Relaxed structures: GaAs0.9375Sb0.0625/In0.25Ga0.75As0.9375Sb0.0625 on GaAs(001)

Each layer is strained to the substrate's lattice, and an alloy is one quasirandom cell.

Bulk In0.25Ga0.75As0.9375Sb0.0625, strained in its (001) plane (15 As, 12 Ga, 4 In and 1 Sb atoms), relaxed in r2SCAN+rVV10:
32
Lattice="7.9917 0 0 0 7.9917 0 0 0 11.8375" pbc="T T T"
In 0.089 7.967 0.662
Ga 3.945 7.971 0.701
Ga 4.004 4.013 0.779
In 7.975 4.022 0.769
As 2.093 0.001 2.301
As 2.094 4 2.287
As 5.89 4.008 2.311
Sb 5.937 7.98 2.323
Ga 2.048 2.016 3.725
Ga 2.05 5.981 3.724
Ga 5.951 2.099 3.806
Ga 5.953 5.893 3.806
As 0.017 2.102 5.126
As 0.01 5.893 5.105
As 3.981 2.01 5.249
As 3.996 5.981 5.228
Ga 7.986 4.012 6.648
Ga 4.01 7.977 6.644
In 7.964 7.981 6.642
Ga 3.996 4.01 6.653
As 2.008 4.08 8.021
As 5.971 3.997 8.109
As 2.099 7.897 8.114
As 5.88 0.006 8.202
In 2.049 2.029 9.571
Ga 5.922 2.021 9.595
Ga 2.054 5.951 9.559
Ga 5.938 5.978 9.586
As 0.017 5.963 10.882
As 7.899 2.028 10.977
As 3.979 5.96 11.101
As 4.062 2.025 11.195

A superlattice of the two layers (45 As, 42 Ga, 6 In and 3 Sb atoms), relaxed in r2SCAN:
96
Lattice="7.9917 0 0 0 7.9917 0 0 0 34.8681" pbc="T T T"
Ga 0.008 0.002 0.678
Ga 3.992 0.001 0.714
Ga 0.038 3.993 0.706
Ga 3.97 3.993 0.748
As 6.006 3.999 2.106
As 1.994 7.991 2.122
As 6.002 7.989 2.106
As 1.996 3.995 2.165
Ga 2.005 1.988 3.545
Ga 5.991 1.999 3.517
Ga 5.999 5.993 3.532
Ga 1.996 6.002 3.556
As 7.987 1.996 4.918
As 4.004 1.995 4.96
As 4.003 5.997 4.962
As 7.987 5.997 4.961
Ga 7.988 0.025 6.344
Ga 7.99 3.972 6.341
Ga 4 0.001 6.386
Ga 3.998 3.996 6.382
As 1.974 0.02 7.776
As 6.018 0.02 7.778
As 1.974 3.977 7.776
As 6.017 3.977 7.778
Ga 6.091 5.997 9.148
Ga 1.986 1.998 9.232
Ga 6.004 1.996 9.229
Ga 1.901 5.995 9.151
As 3.999 1.994 10.638
Sb 3.999 6 10.638
As 7.988 1.997 10.671
As 7.988 5.997 10.669
Ga 7.99 0.005 12.107
Ga 3.995 0.092 12.145
Ga 4.008 3.906 12.125
Ga 7.983 3.993 12.097
As 2.003 0.021 13.541
As 5.986 0.021 13.548
As 2.009 3.979 13.499
As 5.984 3.977 13.546
Ga 2.01 2.024 14.947
Ga 2.038 5.974 14.911
Ga 5.978 1.998 14.989
Ga 5.948 5.997 14.95
As 0.018 2.029 16.304
As 0.015 5.963 16.252
As 3.97 2.011 16.433
As 3.971 5.983 16.433
In 0.111 7.978 17.842
Ga 3.92 0.004 17.851
Ga 3.983 3.994 17.9
In 0.002 4.011 17.951
As 5.875 3.989 19.44
As 2.1 -0.001 19.484
Sb 5.927 0.007 19.457
As 2.11 4 19.458
Ga 2.05 2.016 20.893
Ga 5.944 5.893 20.926
Ga 2.056 5.979 20.892
Ga 5.945 2.099 20.962
As 7.988 5.893 22.244
As 0.012 2.103 22.28
As 3.982 2.009 22.411
As 4.006 5.981 22.382
Ga 3.998 4.01 23.807
Ga 7.981 4.016 23.794
Ga 4.013 7.975 23.802
In 7.959 7.978 23.792
As 2.005 4.081 25.168
As 5.972 3.996 25.259
As 2.096 7.896 25.266
As 5.88 0.006 25.359
In 2.049 2.031 26.725
Ga 5.921 2.024 26.747
Ga 2.055 5.947 26.71
Ga 5.936 5.973 26.734
As 0.014 5.96 28.025
As 7.896 2.03 28.128
As 3.981 5.949 28.253
As 4.065 2.033 28.352
In 0.08 7.962 29.639
Ga 3.949 7.966 29.674
Ga 4.011 4.014 29.795
In 7.969 4.026 29.754
As 2.077 4 31.28
As 5.911 4.018 31.331
As 2.094 7.989 31.257
Sb 5.933 7.964 31.305
Ga 2.038 1.997 32.688
Ga 2.038 5.996 32.696
Ga 5.972 2.079 32.787
Ga 5.967 5.908 32.836
As 0.031 2.012 34.127
As 0.038 5.978 34.143
As 3.979 2.014 34.189
As 3.966 5.977 34.206
